Relaxed structures from a DFT study of Zn substituting for Ni at the (110) twin boundary in MnP-type NiSi

They can include metastable forms and reference structures, such as a clean host or a free molecule. Learned potentials proposed many of the starting structures, and made any amorphous part.

A periodic cell (Ni47Si48Zn), relaxed in r2SCAN:
96
Lattice="10.2221 0 0 0 10.034 0 0 0 11.1379" pbc="T T T"
Si 0.92 0.838 0.447
Si 6.024 0.838 0.463
Si 0.905 4.185 0.457
Si 6.012 4.188 0.459
Si 0.905 7.524 0.457
Si 6.013 7.521 0.458
Ni 2.518 2.519 1.035
Ni 7.617 2.549 1.034
Ni 2.51 5.856 1.048
Ni 2.518 9.192 1.035
Ni 7.616 9.162 1.034
Ni 7.625 5.855 1.054
Ni 5.072 2.503 1.732
Ni 10.187 2.496 1.729
Ni 5.071 5.854 1.73
Ni 10.179 5.854 1.734
Ni 5.072 9.205 1.732
Ni 10.187 9.211 1.729
Si 8.477 0.838 2.224
Si 3.459 0.838 2.312
Si 3.49 4.199 2.306
Si 8.583 4.186 2.326
Si 3.49 7.511 2.306
Si 8.583 7.523 2.326
Si 1.721 2.602 3.204
Si 1.626 5.854 3.245
Si 6.745 5.854 3.242
Si 1.721 9.108 3.204
Si 6.757 2.514 3.25
Si 6.757 9.194 3.251
Zn 0.062 0.838 3.77
Ni 5.143 0.838 3.833
Ni 0.038 4.159 3.841
Ni 5.153 4.176 3.837
Ni 5.153 7.535 3.837
Ni 0.039 7.551 3.84
Ni 2.548 0.837 4.49
Ni 7.733 0.836 4.503
Ni 2.606 4.215 4.527
Ni 7.693 4.199 4.522
Ni 2.606 7.493 4.526
Ni 7.693 7.508 4.522
Si 4.187 2.505 5.098
Si 4.217 5.854 5.11
Si 9.313 5.854 5.102
Si 4.187 9.204 5.098
Si 9.269 2.581 5.185
Si 9.267 9.126 5.184
Si 6.017 0.837 6.02
Si 0.919 4.189 6.04
Si 6.012 4.183 6.036
Si 0.92 7.52 6.039
Si 6.011 7.527 6.036
Si 0.955 0.839 6.139
Ni 2.52 2.527 6.619
Ni 7.596 2.509 6.643
Ni 2.52 5.855 6.623
Ni 7.622 5.855 6.622
Ni 2.519 9.184 6.619
Ni 7.596 9.201 6.643
Ni 5.065 2.506 7.301
Ni 10.175 2.521 7.326
Ni 5.069 5.854 7.306
Ni 10.179 5.853 7.301
Ni 5.065 9.201 7.301
Ni 10.175 9.186 7.325
Si 3.466 0.838 7.884
Si 8.565 0.838 7.906
Si 3.468 4.187 7.895
Si 8.572 4.188 7.895
Si 3.468 7.523 7.894
Si 8.572 7.521 7.896
Si 1.646 2.512 8.823
Si 6.739 2.509 8.834
Si 1.638 5.854 8.817
Si 6.753 5.854 8.815
Si 1.645 9.196 8.823
Si 6.739 9.198 8.834
Ni 0.036 0.838 9.405
Ni 5.145 0.838 9.406
Ni 0.036 4.187 9.405
Ni 5.148 4.189 9.404
Ni 0.036 7.523 9.404
Ni 5.148 7.521 9.403
Ni 2.6 0.837 10.082
Ni 7.702 0.837 10.095
Ni 2.593 4.184 10.086
Ni 7.701 4.187 10.086
Ni 2.593 7.524 10.086
Ni 7.701 7.519 10.086
Si 4.202 2.513 10.668
Si 9.307 2.515 10.667
Si 4.189 5.854 10.671
Si 9.306 5.854 10.673
Si 4.202 9.196 10.668
Si 9.308 9.193 10.667

A periodic cell (Ni71Si72Zn), relaxed in r2SCAN with the first 24 atoms held:
144
Lattice="5.5689 6.1081 0 -5.5689 6.1081 0 0 0 25.0817" pbc="T T T"
Ni -0.311 5.533 0.007
Ni -0.311 11.641 0.007
Si -0.963 3.313 0.412
Si -0.963 9.421 0.412
Si -1.763 7.01 0.972
Si 3.806 7.011 0.972
Ni 0.387 1.621 1.335
Ni -2.457 4.832 1.305
Ni 3.112 4.832 1.305
Ni 0.387 7.729 1.335
Si -4.619 5.471 1.932
Si 0.95 5.47 1.932
Si -1.834 2.417 23.15
Si -1.834 8.524 23.15
Ni -2.398 4.675 23.747
Ni 3.171 4.675 23.747
Ni 0.327 1.778 23.777
Ni 0.327 7.886 23.777
Si 1.022 3.957 24.109
Si 1.022 10.065 24.109
Si -3.747 6.367 24.67
Si 1.822 6.367 24.67
Ni -3.096 8.587 25.075
Ni 2.473 8.587 25.075
Si 1.887 3.086 2.234
Si 1.887 9.195 2.232
Ni -0.348 3.769 2.729
Ni -0.35 9.879 2.726
Ni -3.115 6.909 2.863
Ni 2.454 6.91 2.859
Si -0.908 1.544 3.265
Si -0.908 7.655 3.264
Si -1.843 5.185 3.625
Si 3.72 5.184 3.626
Ni -2.436 2.961 4.187
Ni -5.224 5.94 4.162
Ni 0.348 5.944 4.156
Ni -2.441 9.069 4.188
Si 0.948 3.693 4.64
Si 0.954 9.792 4.626
Si -3.714 7.368 5.084
Si 1.857 7.37 5.083
Ni -0.339 1.998 5.516
Ni -0.338 8.103 5.517
Ni -3.116 5.116 5.56
Ni 2.446 5.121 5.567
Si -0.922 5.838 6.063
Si 4.641 5.848 6.067
Si -1.85 3.401 6.441
Si -1.869 9.503 6.429
Ni 0.343 4.122 6.938
Ni 0.352 10.241 6.899
Ni -2.441 7.238 6.994
Ni 3.13 7.239 6.997
Si 0.921 1.857 7.431
Si 0.927 7.982 7.434
Si -3.718 5.539 7.86
Si 1.836 5.552 7.878
Ni -0.336 6.284 8.324
Ni 2.446 9.399 8.339
Ni 2.422 3.291 8.352
Ni 5.236 6.258 8.355
Si -0.99 10.141 8.746
Si -0.928 4.052 8.871
Si -1.851 7.718 9.262
Si 3.691 7.68 9.253
Ni 0.333 2.335 9.655
Ni 0.322 8.485 9.676
Ni -2.386 5.495 9.764
Ni 3.131 5.454 9.802
Si -4.557 6.21 10.248
Si 0.893 6.148 10.283
Si 1.835 3.751 10.602
Si 1.94 9.856 10.556
Ni -0.328 4.39 11.216
Ni -3.131 7.632 11.221
Ni 2.377 7.622 11.187
Zn -0.375 10.591 11.206
Si -1.003 2.204 11.544
Si -0.971 8.245 11.602
Si -1.844 5.873 12.144
Si 3.624 6.01 12.226
Ni 0.282 0.579 12.543
Ni -2.491 3.649 12.531
Ni 3.123 3.682 12.507
Ni 0.316 6.654 12.565
Si 0.984 2.786 12.957
Si 0.995 8.837 13.068
Si -3.827 5.197 13.524
Si 1.734 5.153 13.56
Ni -0.402 4.462 13.881
Ni 2.453 7.328 13.889
Ni -3.124 7.356 13.859
Ni -0.385 10.563 13.881
Si -0.96 6.728 14.49
Si 4.625 6.71 14.5
Si -1.897 2.997 14.785
Si -1.895 9.107 14.775
Ni 0.344 2.314 15.278
Ni 0.352 8.416 15.321
Ni -2.465 5.28 15.408
Ni 3.11 5.277 15.429
Si 0.889 4.539 15.833
Si 0.903 10.653 15.828
Si -3.721 7.017 16.188
Si 1.848 7.005 16.218
Ni 2.436 3.134 16.745
Ni -0.353 6.265 16.72
Ni 5.219 6.264 16.722
Ni 2.44 9.245 16.755
Si -0.943 2.417 17.201
Si -0.951 8.527 17.213
Si 3.702 4.847 17.648
Si -1.868 4.851 17.641
Ni 0.335 4.124 18.085
Ni -2.455 7.113 18.137
Ni 3.119 7.113 18.144
Ni 0.335 10.231 18.084
Si -4.652 6.398 18.626
Si 0.915 6.396 18.633
Si 1.857 2.731 19.015
Si 1.857 8.837 19.018
Ni -0.34 2.015 19.506
Ni -0.341 8.123 19.51
Ni -3.129 5.002 19.554
Ni 2.44 5.002 19.559
Si -0.929 4.275 19.998
Si -0.928 10.383 19.999
Si -1.847 6.705 20.436
Si 3.724 6.705 20.439
Ni -2.442 2.856 20.922
Ni -5.228 5.986 20.889
Ni 0.34 5.985 20.892
Ni -2.442 8.964 20.922
Si 0.929 2.105 21.449
Si 0.931 8.213 21.453
Si -3.688 4.582 21.812
Si 1.88 4.581 21.813
Ni -0.328 3.841 22.221
Ni -0.329 9.95 22.221
Ni -3.133 6.811 22.354
Ni 2.437 6.811 22.355
Si -0.895 6.135 22.848
Si 4.674 6.135 22.847

A periodic cell (Ni71Si72Zn), relaxed in r2SCAN with the first 24 atoms held:
144
Lattice="5.5689 6.1081 0 -5.5689 6.1081 0 0 0 25.0817" pbc="T T T"
Ni -0.311 5.533 0.007
Ni -0.311 11.641 0.007
Si -0.963 3.313 0.412
Si -0.963 9.421 0.412
Si -1.763 7.01 0.972
Si 3.806 7.011 0.972
Ni 0.387 1.621 1.335
Ni -2.457 4.832 1.305
Ni 3.112 4.832 1.305
Ni 0.387 7.729 1.335
Si -4.619 5.471 1.932
Si 0.95 5.47 1.932
Si -1.834 2.417 23.15
Si -1.834 8.524 23.15
Ni -2.398 4.675 23.747
Ni 3.171 4.675 23.747
Ni 0.327 1.778 23.777
Ni 0.327 7.886 23.777
Si 1.022 3.957 24.109
Si 1.022 10.065 24.109
Si -3.747 6.367 24.67
Si 1.822 6.367 24.67
Ni -3.096 8.587 25.075
Ni 2.473 8.587 25.075
Si 1.891 3.083 2.238
Si 1.89 9.192 2.236
Ni -0.345 3.762 2.732
Ni -0.344 9.87 2.732
Ni -3.113 6.904 2.86
Ni 2.458 6.902 2.859
Si -0.902 1.538 3.27
Si -0.906 7.646 3.268
Si -1.848 5.173 3.629
Si 3.722 5.173 3.625
Ni -2.436 2.949 4.192
Ni -5.219 5.928 4.159
Ni 0.349 5.93 4.156
Ni -2.438 9.057 4.197
Si 0.947 3.674 4.646
Si 0.951 9.782 4.646
Si -3.71 7.351 5.082
Si 1.86 7.351 5.08
Ni -0.334 1.978 5.529
Ni -0.336 8.088 5.523
Ni -3.115 5.097 5.572
Ni 2.451 5.096 5.566
Si -0.915 5.808 6.06
Si 4.645 5.81 6.055
Si -1.855 3.377 6.451
Si -1.861 9.485 6.462
Ni 0.343 10.208 6.943
Ni 0.347 4.092 6.955
Ni -2.431 7.211 6.987
Ni 3.133 7.213 6.991
Si 0.941 1.844 7.442
Si 0.942 7.948 7.424
Si -3.72 5.523 7.88
Si 1.866 5.501 7.867
Ni -0.316 6.216 8.316
Ni 5.217 6.248 8.305
Ni 2.46 3.24 8.398
Ni 2.45 9.378 8.357
Si -0.945 4.016 8.893
Si -0.915 10.129 8.895
Si -1.779 7.653 9.21
Si 3.691 7.662 9.25
Ni 0.382 8.399 9.636
Ni 0.33 2.288 9.671
Ni -2.448 5.447 9.811
Ni 3.15 5.438 9.778
Si -4.766 6.027 10.248
Si 0.895 6.123 10.296
Si 1.802 3.805 10.587
Si 1.849 9.825 10.618
Ni -0.335 4.339 11.222
Ni 2.411 7.563 11.194
Zn -3.251 7.542 11.253
Ni -0.338 10.45 11.258
Si -0.932 8.282 11.54
Si -1.012 2.16 11.56
Si 3.72 5.85 12.127
Si -1.752 5.792 12.229
Ni 0.279 0.564 12.545
Ni 3.057 3.594 12.511
Ni -2.479 3.615 12.551
Ni 0.335 6.694 12.565
Si 0.967 8.918 12.993
Si 0.899 2.82 13.053
Si -3.828 5.203 13.523
Si 1.776 5.204 13.539
Ni -3.132 7.38 13.831
Ni -0.398 4.509 13.911
Ni 2.463 7.386 13.859
Ni -0.408 10.602 13.905
Si 4.619 6.747 14.489
Si -0.965 6.763 14.491
Si -1.894 3.022 14.802
Si -1.91 9.134 14.776
Ni 0.34 2.353 15.323
Ni 0.335 8.458 15.289
Ni -2.464 5.315 15.416
Ni 3.11 5.32 15.427
Si 0.911 4.585 15.843
Si 0.898 10.687 15.826
Si -3.722 7.042 16.2
Si 1.844 7.053 16.191
Ni -0.355 6.297 16.718
Ni 5.218 6.296 16.722
Ni 2.436 3.159 16.752
Ni 2.429 9.273 16.752
Si -0.96 2.445 17.222
Si -0.951 8.555 17.207
Si -1.87 4.877 17.643
Si 3.704 4.872 17.646
Ni 0.333 4.143 18.087
Ni -2.453 7.136 18.142
Ni 3.112 7.131 18.138
Ni 0.335 10.254 18.085
Si -4.652 6.417 18.629
Si 0.915 6.415 18.626
Si 1.854 2.748 19.018
Si 1.853 8.856 19.017
Ni -0.343 2.03 19.512
Ni -0.342 8.138 19.507
Ni -3.131 5.02 19.558
Ni 2.438 5.019 19.558
Si -0.933 4.289 19.998
Si -0.931 10.396 19.997
Si -1.845 6.718 20.438
Si 3.722 6.717 20.438
Ni -2.444 2.867 20.922
Ni -5.229 5.996 20.89
Ni 0.34 5.996 20.889
Ni -2.443 8.976 20.922
Si 0.931 2.114 21.452
Si 0.93 8.222 21.45
Si -3.693 4.588 21.813
Si 1.877 4.589 21.813
Ni -0.331 3.847 22.221
Ni -0.331 9.955 22.221
Ni -3.134 6.816 22.353
Ni 2.435 6.816 22.353
Si -0.896 6.137 22.847
Si 4.672 6.137 22.847

A periodic cell (Ni71Si72Zn), relaxed in r2SCAN with the first 24 atoms held:
144
Lattice="5.5689 6.1081 0 -5.5689 6.1081 0 0 0 25.0817" pbc="T T T"
Ni -0.311 5.533 0.007
Ni -0.311 11.641 0.007
Si -0.963 3.313 0.412
Si -0.963 9.421 0.412
Si -1.763 7.01 0.972
Si 3.806 7.011 0.972
Ni 0.387 1.621 1.335
Ni -2.457 4.832 1.305
Ni 3.112 4.832 1.305
Ni 0.387 7.729 1.335
Si -4.619 5.471 1.932
Si 0.95 5.47 1.932
Si -1.834 2.417 23.15
Si -1.834 8.524 23.15
Ni -2.398 4.675 23.747
Ni 3.171 4.675 23.747
Ni 0.327 1.778 23.777
Ni 0.327 7.886 23.777
Si 1.022 3.957 24.109
Si 1.022 10.065 24.109
Si -3.747 6.367 24.67
Si 1.822 6.367 24.67
Ni -3.096 8.587 25.075
Ni 2.473 8.587 25.075
Si 1.887 3.084 2.233
Si 1.889 9.192 2.232
Ni -0.35 3.764 2.726
Ni -0.348 9.872 2.727
Ni -3.115 6.904 2.861
Ni 2.454 6.905 2.863
Si -0.906 1.539 3.269
Si -0.909 7.647 3.268
Si -1.85 5.174 3.628
Si 3.72 5.174 3.621
Ni -2.441 2.949 4.188
Ni -5.226 5.93 4.163
Ni 0.342 5.93 4.157
Ni -2.443 9.059 4.19
Si 0.938 3.668 4.637
Si 0.949 9.779 4.631
Si -3.711 7.353 5.084
Si 1.855 7.354 5.09
Ni -0.345 1.973 5.53
Ni -0.343 8.09 5.521
Ni -3.122 5.098 5.569
Ni 2.439 5.096 5.552
Si -0.927 5.816 6.063
Si 4.635 5.824 6.068
Si -1.882 3.364 6.447
Si -1.866 9.491 6.451
Ni 0.315 4.073 6.934
Ni 0.351 10.223 6.909
Ni -2.44 7.216 6.997
Ni 3.112 7.196 7.02
Si 0.939 1.83 7.435
Si 0.909 7.952 7.443
Si 1.782 5.504 7.81
Si -3.72 5.523 7.879
Ni -0.358 6.227 8.335
Ni 5.227 6.228 8.35
Ni 2.456 3.274 8.382
Ni 2.417 9.382 8.358
Si -0.847 10.036 8.834
Si -0.94 4.015 8.889
Si 3.716 7.743 9.229
Si -1.882 7.645 9.275
Ni 0.324 2.255 9.651
Ni 0.351 8.352 9.695
Ni -2.445 5.41 9.809
Zn 3.228 5.423 9.889
Si -4.665 6.085 10.313
Si 0.811 6.089 10.332
Si 1.84 9.796 10.624
Si 1.757 3.646 10.653
Ni -0.372 4.323 11.236
Ni -3.164 7.54 11.214
Ni 2.433 7.506 11.184
Ni -0.321 10.456 11.259
Si -1.006 2.133 11.572
Si -1.016 8.272 11.581
Si -1.827 5.85 12.147
Si 3.781 5.88 12.326
Ni -2.479 3.613 12.546
Ni 3.086 3.64 12.537
Ni 0.338 0.575 12.572
Ni 0.31 6.692 12.569
Si 0.955 2.785 12.998
Si 0.966 8.904 12.978
Si -3.794 5.196 13.538
Si 1.736 5.197 13.537
Ni -0.396 4.486 13.895
Ni -3.103 7.381 13.864
Ni 2.467 7.373 13.857
Ni -0.383 10.601 13.897
Si -0.949 6.743 14.493
Si 4.64 6.761 14.522
Si -1.892 3.024 14.796
Si -1.887 9.132 14.789
Ni 0.354 2.356 15.309
Ni 0.351 8.453 15.291
Ni -2.452 5.313 15.427
Ni 3.116 5.316 15.416
Si 0.906 4.58 15.835
Si 0.91 10.683 15.836
Si -3.71 7.048 16.198
Si 1.855 7.046 16.198
Ni -0.344 6.297 16.725
Ni 5.228 6.294 16.728
Ni 2.444 3.167 16.752
Ni 2.442 9.271 16.756
Si -0.944 2.447 17.218
Si -0.941 8.555 17.206
Si -1.859 4.875 17.649
Si 3.71 4.876 17.644
Ni 0.343 4.147 18.089
Ni -2.443 7.136 18.14
Ni 3.123 7.136 18.145
Ni 0.342 10.254 18.088
Si -4.641 6.42 18.631
Si 0.925 6.418 18.629
Si 1.862 2.748 19.017
Si 1.86 8.857 19.019
Ni -0.335 2.032 19.513
Ni -0.336 8.14 19.508
Ni -3.124 5.02 19.561
Ni 2.444 5.02 19.558
Si -0.926 4.29 20
Si -0.926 10.398 19.999
Si -1.84 6.72 20.439
Si 3.729 6.719 20.44
Ni -2.439 2.868 20.924
Ni -5.224 5.997 20.89
Ni 0.345 5.997 20.89
Ni -2.438 8.976 20.922
Si 0.936 2.115 21.453
Si 0.933 8.223 21.452
Si -3.69 4.588 21.814
Si 1.88 4.588 21.813
Ni -0.328 3.846 22.222
Ni -0.329 9.955 22.222
Ni -3.131 6.815 22.353
Ni 2.437 6.816 22.354
Si -0.895 6.137 22.847
Si 4.674 6.137 22.847

A periodic cell (Ni71Si72Zn), relaxed in r2SCAN with the first 24 atoms held:
144
Lattice="5.5689 6.1081 0 -5.5689 6.1081 0 0 0 25.0817" pbc="T T T"
Ni -0.311 5.533 0.007
Ni -0.311 11.641 0.007
Si -0.963 3.313 0.412
Si -0.963 9.421 0.412
Si -1.763 7.01 0.972
Si 3.806 7.011 0.972
Ni 0.387 1.621 1.335
Ni -2.457 4.832 1.305
Ni 3.112 4.832 1.305
Ni 0.387 7.729 1.335
Si -4.619 5.471 1.932
Si 0.95 5.47 1.932
Si -1.834 2.417 23.15
Si -1.834 8.524 23.15
Ni -2.398 4.675 23.747
Ni 3.171 4.675 23.747
Ni 0.327 1.778 23.777
Ni 0.327 7.886 23.777
Si 1.022 3.957 24.109
Si 1.022 10.065 24.109
Si -3.747 6.367 24.67
Si 1.822 6.367 24.67
Ni -3.096 8.587 25.075
Ni 2.473 8.587 25.075
Si 1.891 3.084 2.238
Si 1.888 9.192 2.237
Ni -0.344 3.762 2.736
Ni -0.347 9.872 2.733
Ni -3.11 6.901 2.854
Ni 2.454 6.902 2.861
Si -0.909 1.532 3.262
Si -0.902 7.646 3.271
Si -1.85 5.169 3.634
Si 3.715 5.17 3.637
Ni -2.443 2.943 4.192
Ni -5.228 5.92 4.159
Ni 0.346 5.925 4.16
Ni -2.437 9.056 4.198
Si 0.945 3.675 4.654
Si 0.942 9.774 4.651
Si -3.697 7.335 5.059
Si 1.858 7.343 5.089
Ni -0.35 1.974 5.502
Ni -0.34 8.075 5.533
Ni -3.119 5.085 5.577
Ni 2.448 5.087 5.588
Si -0.915 5.792 6.07
Si 4.651 5.808 6.08
Si -1.871 3.356 6.457
Si -1.855 9.478 6.468
Ni 0.33 4.064 6.982
Ni -2.429 7.2 6.996
Ni 3.125 7.198 7.004
Ni 0.342 10.198 6.954
Si 0.97 1.804 7.328
Si 0.921 7.931 7.445
Si -3.72 5.505 7.893
Si 1.843 5.493 7.888
Ni -0.346 6.222 8.339
Ni 2.445 3.23 8.391
Ni 5.249 6.248 8.361
Ni 2.423 9.351 8.376
Si -1 4.041 8.878
Si -0.916 10.1 8.899
Si -1.875 7.62 9.27
Si 3.598 7.601 9.282
Zn 0.413 2.196 9.669
Ni 0.319 8.351 9.682
Ni -2.455 5.399 9.84
Ni 3.146 5.395 9.795
Si 0.872 6.05 10.304
Si -4.662 5.96 10.35
Si 1.83 9.755 10.63
Si 1.903 3.755 10.698
Ni -0.326 4.285 11.242
Ni -3.18 7.53 11.2
Ni 2.353 7.509 11.225
Ni -0.344 10.389 11.27
Si -1.034 8.227 11.582
Si -1.118 2.128 11.669
Si 3.736 5.811 12.137
Si -1.824 5.84 12.156
Ni 0.302 0.579 12.543
Ni -2.498 3.643 12.568
Ni 3.104 3.608 12.597
Ni 0.299 6.669 12.569
Si 0.946 2.806 12.948
Si 0.935 8.904 12.978
Si -3.82 5.223 13.542
Si 1.759 5.208 13.546
Ni 2.468 7.394 13.844
Ni -0.389 4.5 13.902
Ni -3.116 7.395 13.853
Ni -0.393 10.609 13.904
Si -0.953 6.754 14.49
Si 4.626 6.755 14.482
Si -1.891 3.034 14.799
Si -1.887 9.133 14.814
Ni 0.345 2.358 15.287
Ni 0.346 8.46 15.294
Ni -2.458 5.327 15.422
Ni 3.116 5.328 15.418
Si 0.907 4.583 15.837
Si 0.905 10.69 15.834
Si -3.72 7.059 16.19
Si 1.854 7.056 16.188
Ni -0.346 6.301 16.721
Ni 5.223 6.303 16.718
Ni 2.439 3.172 16.758
Ni 2.439 9.279 16.754
Si -0.942 2.451 17.206
Si -0.943 8.558 17.212
Si -1.858 4.88 17.644
Si 3.711 4.882 17.644
Ni 0.341 4.151 18.089
Ni -2.449 7.137 18.137
Ni 3.121 7.139 18.134
Ni 0.341 10.258 18.088
Si -4.646 6.422 18.625
Si 0.925 6.422 18.626
Si 1.859 2.75 19.018
Si 1.859 8.858 19.017
Ni -0.338 2.033 19.507
Ni -0.338 8.141 19.508
Ni -3.127 5.022 19.555
Ni 2.443 5.023 19.556
Si -0.929 4.292 19.998
Si -0.928 10.399 19.998
Si -1.843 6.721 20.436
Si 3.727 6.722 20.436
Ni -2.44 2.87 20.922
Ni -5.226 5.999 20.888
Ni 0.343 5.999 20.889
Ni -2.44 8.978 20.922
Si 0.933 2.116 21.45
Si 0.933 8.224 21.45
Si -3.691 4.59 21.812
Si 1.878 4.59 21.812
Ni -0.33 3.848 22.222
Ni -0.33 9.956 22.222
Ni -3.133 6.817 22.352
Ni 2.437 6.817 22.352
Si -0.896 6.138 22.847
Si 4.673 6.138 22.846

A periodic cell (Ni71Si72Zn), relaxed in r2SCAN with the first 24 atoms held:
144
Lattice="5.5689 6.1081 0 -5.5689 6.1081 0 0 0 25.0817" pbc="T T T"
Ni -0.311 5.533 0.007
Ni -0.311 11.641 0.007
Si -0.963 3.313 0.412
Si -0.963 9.421 0.412
Si -1.763 7.01 0.972
Si 3.806 7.011 0.972
Ni 0.387 1.621 1.335
Ni -2.457 4.832 1.305
Ni 3.112 4.832 1.305
Ni 0.387 7.729 1.335
Si -4.619 5.471 1.932
Si 0.95 5.47 1.932
Si -1.834 2.417 23.15
Si -1.834 8.524 23.15
Ni -2.398 4.675 23.747
Ni 3.171 4.675 23.747
Ni 0.327 1.778 23.777
Ni 0.327 7.886 23.777
Si 1.022 3.957 24.109
Si 1.022 10.065 24.109
Si -3.747 6.367 24.67
Si 1.822 6.367 24.67
Ni -3.096 8.587 25.075
Ni 2.473 8.587 25.075
Si 1.887 3.084 2.234
Si 1.888 9.192 2.235
Ni -0.349 3.763 2.729
Ni -0.347 9.87 2.732
Ni -3.114 6.901 2.856
Ni 2.455 6.901 2.855
Si -0.907 1.535 3.265
Si -0.907 7.642 3.265
Si -1.855 5.169 3.631
Si 3.715 5.169 3.632
Ni -2.442 2.945 4.189
Ni -5.227 5.921 4.156
Ni 0.343 5.921 4.156
Ni -2.443 9.052 4.188
Si 0.942 3.668 4.644
Si 0.942 9.779 4.651
Si -3.718 7.344 5.073
Si 1.857 7.343 5.07
Ni -0.347 1.971 5.515
Ni -0.344 8.079 5.513
Ni -3.124 5.087 5.579
Ni 2.447 5.086 5.575
Si -0.925 5.803 6.06
Si 4.649 5.801 6.066
Si -1.86 9.476 6.446
Si -1.862 3.368 6.453
Ni 0.334 4.086 6.945
Ni -2.449 7.203 6.978
Ni 3.128 7.203 6.981
Ni 0.331 10.19 6.966
Si 0.919 1.816 7.415
Si 0.941 7.924 7.399
Si -3.728 5.509 7.886
Si 1.846 5.506 7.882
Ni 2.425 3.247 8.338
Ni -0.339 6.22 8.317
Ni 5.219 6.22 8.333
Ni 2.439 9.362 8.358
Si -0.946 4.008 8.888
Si -0.957 10.129 8.903
Si -1.881 7.64 9.211
Si 3.667 7.623 9.237
Ni 0.3 2.247 9.62
Ni 0.356 8.407 9.575
Ni -2.437 5.421 9.801
Ni 3.107 5.399 9.832
Si -4.669 6.105 10.31
Si 0.876 6.112 10.3
Si 1.737 3.695 10.523
Si 1.808 9.842 10.603
Ni -0.35 4.371 11.244
Ni -3.14 7.614 11.172
Ni 2.37 7.598 11.161
Ni -0.35 10.469 11.279
Si -0.901 8.21 11.417
Si -1.046 2.2 11.517
Si -1.842 5.907 12.141
Si 3.736 5.986 12.112
Ni 0.301 0.617 12.544
Ni -2.492 3.679 12.531
Zn 3.183 3.58 12.56
Ni 0.308 6.711 12.563
Si 0.844 2.818 12.986
Si 0.935 8.97 12.97
Si -3.8 5.268 13.548
Si 1.763 5.287 13.56
Ni 2.455 7.453 13.843
Ni -0.385 4.549 13.912
Ni -3.126 7.47 13.871
Ni -0.368 10.649 13.95
Si -0.962 6.797 14.48
Si 4.609 6.791 14.483
Si -1.891 3.077 14.788
Si -1.847 9.165 14.911
Ni 0.343 2.388 15.308
Ni 0.36 8.486 15.299
Ni 3.123 5.343 15.435
Ni -2.446 5.364 15.435
Si 0.924 4.606 15.843
Si 0.931 10.724 15.848
Si -3.723 7.083 16.207
Si 1.861 7.076 16.196
Ni -0.339 6.323 16.718
Ni 5.222 6.326 16.724
Ni 2.436 3.191 16.795
Ni 2.446 9.3 16.758
Si -0.946 2.472 17.215
Si -0.928 8.568 17.238
Si -1.851 4.902 17.651
Si 3.719 4.904 17.659
Ni 0.344 4.166 18.096
Ni 3.124 7.16 18.146
Ni 0.346 10.277 18.096
Ni -2.448 7.155 18.151
Si -4.647 6.436 18.632
Si 0.927 6.438 18.628
Si 1.853 2.761 19.037
Si 1.86 8.876 19.023
Ni -0.339 2.045 19.515
Ni -0.335 8.153 19.52
Ni -3.125 5.036 19.561
Ni 2.443 5.035 19.561
Si -0.93 4.302 20.002
Si -0.929 10.41 20.005
Si -1.84 6.73 20.444
Si 3.729 6.729 20.442
Ni -2.438 2.878 20.924
Ni -5.225 6.006 20.894
Ni 0.345 6.006 20.89
Ni -2.438 8.986 20.929
Si 0.934 2.122 21.457
Si 0.937 8.231 21.456
Si -3.692 4.594 21.814
Si 1.876 4.595 21.815
Ni -0.331 3.852 22.223
Ni -0.33 9.96 22.225
Ni -3.134 6.819 22.355
Ni 2.436 6.819 22.354
Si -0.897 6.139 22.848
Si 4.671 6.14 22.849
